Relaxed structures from a DFT study of one Bi atom on free-standing monolayer 1H-MoSe2 with two Se vacancies, one in each face and as close as they can be

They can include metastable forms and reference structures, such as a clean host or a free molecule. Learned potentials proposed many of the starting structures, and made any amorphous part.

A slab (BiMo27Se52, net moment 1 μB), relaxed in r2SCAN+rVV10:
80
Lattice="14.8664 8.5831 0 -14.8664 8.5831 0 0 0 17" pbc="T T F"
Se 4.935 2.849 6.512
Se -4.948 2.856 6.507
Se -9.94 5.738 6.522
Se -6.612 5.727 6.499
Se -3.293 5.702 6.507
Se -0.004 5.664 6.535
Se 3.282 5.677 6.514
Se 6.613 5.72 6.505
Se 9.959 5.753 6.535
Se -8.278 8.586 6.502
Se -4.948 8.593 6.499
Se -1.647 8.578 6.506
Se 1.645 8.566 6.505
Se 4.95 8.571 6.499
Se 8.282 8.583 6.507
Se 6.6 11.444 6.5
Se -6.596 11.457 6.505
Se -3.276 11.484 6.514
Se -0.001 11.467 6.512
Se 3.29 11.458 6.502
Se 1.571 2.723 6.575
Se -1.61 2.767 6.57
Se -11.671 8.578 6.557
Se 11.664 8.592 6.57
Se -1.574 14.443 6.575
Se 1.601 14.401 6.557
Mo -6.611 3.816 8.156
Mo -3.306 3.799 8.175
Mo -0.019 3.765 8.225
Mo 3.28 3.769 8.178
Mo -11.584 6.687 8.211
Mo -8.265 6.68 8.161
Mo -4.951 6.677 8.154
Mo -1.652 6.665 8.167
Mo 1.644 6.655 8.17
Mo 4.946 6.658 8.158
Mo 8.267 6.679 8.167
Mo 11.594 6.716 8.225
Mo -9.93 9.532 8.168
Mo -6.61 9.541 8.154
Mo 0.001 9.54 8.161
Mo 3.297 9.536 8.154
Mo 6.608 9.531 8.154
Mo 9.923 9.545 8.175
Mo -3.294 9.553 8.158
Mo -8.262 12.394 8.161
Mo -4.943 12.413 8.17
Mo -1.625 12.44 8.178
Mo 1.645 12.416 8.169
Mo 4.948 12.399 8.161
Mo -1.586 0.915 8.288
Mo -13.331 9.404 8.26
Mo 0.056 15.424 8.26
Se -4.969 2.868 9.824
Se -9.9 5.715 9.832
Se -6.606 5.726 9.811
Se -3.309 5.722 9.821
Se -0.005 5.718 9.839
Se 3.296 5.696 9.821
Se 6.604 5.719 9.816
Se 9.91 5.727 9.839
Se -8.26 8.587 9.817
Se -4.951 8.591 9.807
Se -1.652 8.586 9.816
Se 1.652 8.578 9.816
Se 4.95 8.575 9.807
Se 8.256 8.587 9.821
Se -9.913 11.437 9.821
Se -6.604 11.445 9.816
Se 0.005 11.449 9.822
Se 3.299 11.442 9.817
Se 6.604 11.439 9.811
Se -3.285 11.462 9.821
Se -1.682 2.845 9.89
Se 1.63 2.786 9.866
Se -11.577 8.585 9.866
Se 11.561 8.615 9.889
Se 1.642 14.316 9.866
Se -1.599 14.36 9.866
Bi -0.03 0.017 10.501

A slab (BiMo27Se52, net moment 1 μB), relaxed in r2SCAN+rVV10:
80
Lattice="14.8664 8.5831 0 -14.8664 8.5831 0 0 0 17" pbc="T T F"
Se -4.938 2.874 6.511
Se 4.935 2.873 6.512
Se -6.625 5.75 6.506
Se -3.299 5.729 6.502
Se -0.001 5.713 6.523
Se 3.296 5.727 6.503
Se 6.623 5.749 6.506
Se -9.962 5.772 6.535
Se 9.961 5.773 6.536
Se -8.308 8.612 6.515
Se -4.968 8.61 6.5
Se -1.655 8.602 6.5
Se 1.653 8.601 6.501
Se 4.966 8.608 6.5
Se 8.306 8.612 6.515
Se -6.606 11.475 6.506
Se -3.292 11.49 6.508
Se -0.001 11.479 6.508
Se 3.291 11.488 6.507
Se 6.604 11.475 6.506
Se -1.596 2.796 6.556
Se 1.591 2.793 6.557
Se -11.722 8.607 6.574
Se 11.719 8.608 6.574
Se -1.592 14.416 6.571
Se 1.592 14.413 6.57
Mo -6.605 3.839 8.162
Mo -3.293 3.825 8.168
Mo -0.003 3.815 8.21
Mo 3.289 3.823 8.169
Mo 6.602 3.839 8.162
Mo -11.614 6.707 8.224
Mo -8.28 6.704 8.17
Mo -4.959 6.696 8.155
Mo -1.654 6.694 8.162
Mo 1.652 6.693 8.162
Mo 4.957 6.695 8.155
Mo 8.278 6.704 8.17
Mo 11.612 6.709 8.225
Mo -9.962 9.563 8.178
Mo -6.627 9.562 8.158
Mo -3.308 9.565 8.155
Mo -0.001 9.559 8.157
Mo 3.306 9.564 8.155
Mo 6.625 9.561 8.158
Mo 9.959 9.564 8.178
Mo -4.948 12.429 8.168
Mo -1.638 12.43 8.176
Mo 1.637 12.428 8.175
Mo 4.946 12.428 8.167
Mo -1.485 0.947 8.259
Mo 1.477 0.941 8.258
Mo 0.003 15.363 8.287
Se -4.95 2.888 9.822
Se 4.947 2.887 9.822
Se -9.916 5.744 9.839
Se -6.611 5.749 9.816
Se -3.308 5.744 9.817
Se 3.305 5.742 9.817
Se 6.609 5.749 9.816
Se 9.915 5.745 9.84
Se -0.001 5.759 9.832
Se -8.285 8.614 9.821
Se -4.966 8.608 9.808
Se -1.658 8.607 9.812
Se 1.656 8.607 9.812
Se 4.963 8.607 9.808
Se 8.283 8.614 9.821
Se -6.611 11.468 9.817
Se -3.301 11.465 9.821
Se -0.001 11.455 9.824
Se 3.3 11.464 9.821
Se 6.609 11.467 9.816
Se -1.65 2.873 9.866
Se 1.643 2.869 9.864
Se -11.639 8.625 9.865
Se 11.635 8.627 9.866
Se -1.624 14.315 9.889
Se 1.625 14.312 9.889
Bi -0.004 17.16 10.5

A slab (BiMo27Se52, net moment 1 μB), relaxed in r2SCAN+rVV10:
80
Lattice="14.8664 8.5831 0 -14.8664 8.5831 0 0 0 17" pbc="T T F"
Se -1.713 2.87 6.833
Se 1.616 3.121 6.753
Se -0.043 5.808 6.847
Se 3.281 5.949 6.755
Se -11.356 8.422 6.754
Se -8.074 8.451 6.756
Se 11.523 8.565 6.827
Se 1.629 14.248 6.833
Se 5.009 14.226 6.848
Se -1.688 14.28 6.827
Se 4.821 2.784 6.886
Se -6.558 5.642 6.855
Se -3.315 5.712 6.865
Se 6.565 5.697 6.852
Se 9.889 5.71 6.89
Se 8.22 8.547 6.86
Se -4.92 8.556 6.865
Se -1.675 8.604 6.86
Se 4.95 8.628 6.864
Se 1.606 8.667 6.855
Se -6.651 11.421 6.852
Se -3.355 11.428 6.86
Se 3.289 11.441 6.865
Se 6.614 11.414 6.86
Se 9.897 11.385 6.889
Se -0.059 11.462 6.889
Bi 0.587 0.34 8.136
Mo 2.916 1.684 8.402
Mo -3.323 3.81 8.53
Mo 6.549 3.781 8.492
Mo -0.11 3.894 8.479
Mo 3.209 4.197 8.471
Mo -8.184 6.611 8.509
Mo -4.95 6.646 8.526
Mo -1.681 6.709 8.523
Mo 4.932 6.719 8.51
Mo 8.202 6.652 8.521
Mo 11.574 6.682 8.529
Mo 1.633 6.775 8.508
Mo -9.627 9.264 8.472
Mo -6.581 9.496 8.511
Mo -3.312 9.535 8.53
Mo 6.602 9.531 8.53
Mo 9.858 9.461 8.54
Mo -0.044 9.562 8.532
Mo 3.28 9.557 8.526
Mo 12.964 9.597 8.547
Mo 8.259 12.348 8.532
Mo -5.005 12.361 8.521
Mo -1.744 12.39 8.54
Mo 1.638 12.383 8.53
Mo 4.969 12.356 8.523
Mo -0.074 15.013 8.546
Mo 3.317 15.124 8.48
Se 4.791 2.766 10.037
Se 1.609 2.998 10.117
Se -11.466 8.479 10.117
Se -1.67 2.879 10.199
Se -6.574 5.657 10.191
Se -3.311 5.717 10.189
Se 6.551 5.674 10.163
Se 9.881 5.705 10.157
Se -0.024 5.77 10.161
Se 3.274 5.901 10.24
Se -8.119 8.469 10.24
Se 8.209 8.536 10.2
Se 11.507 8.537 10.247
Se -4.939 8.561 10.182
Se -1.674 8.594 10.199
Se 1.612 8.645 10.191
Se 4.944 8.609 10.182
Se -6.678 11.421 10.163
Se -3.37 11.425 10.2
Se 3.295 11.44 10.189
Se 6.605 11.42 10.199
Se 9.898 11.391 10.181
Se -0.053 11.461 10.181
Se -1.719 14.281 10.247
Se 1.657 14.281 10.199
Se 4.985 14.261 10.161
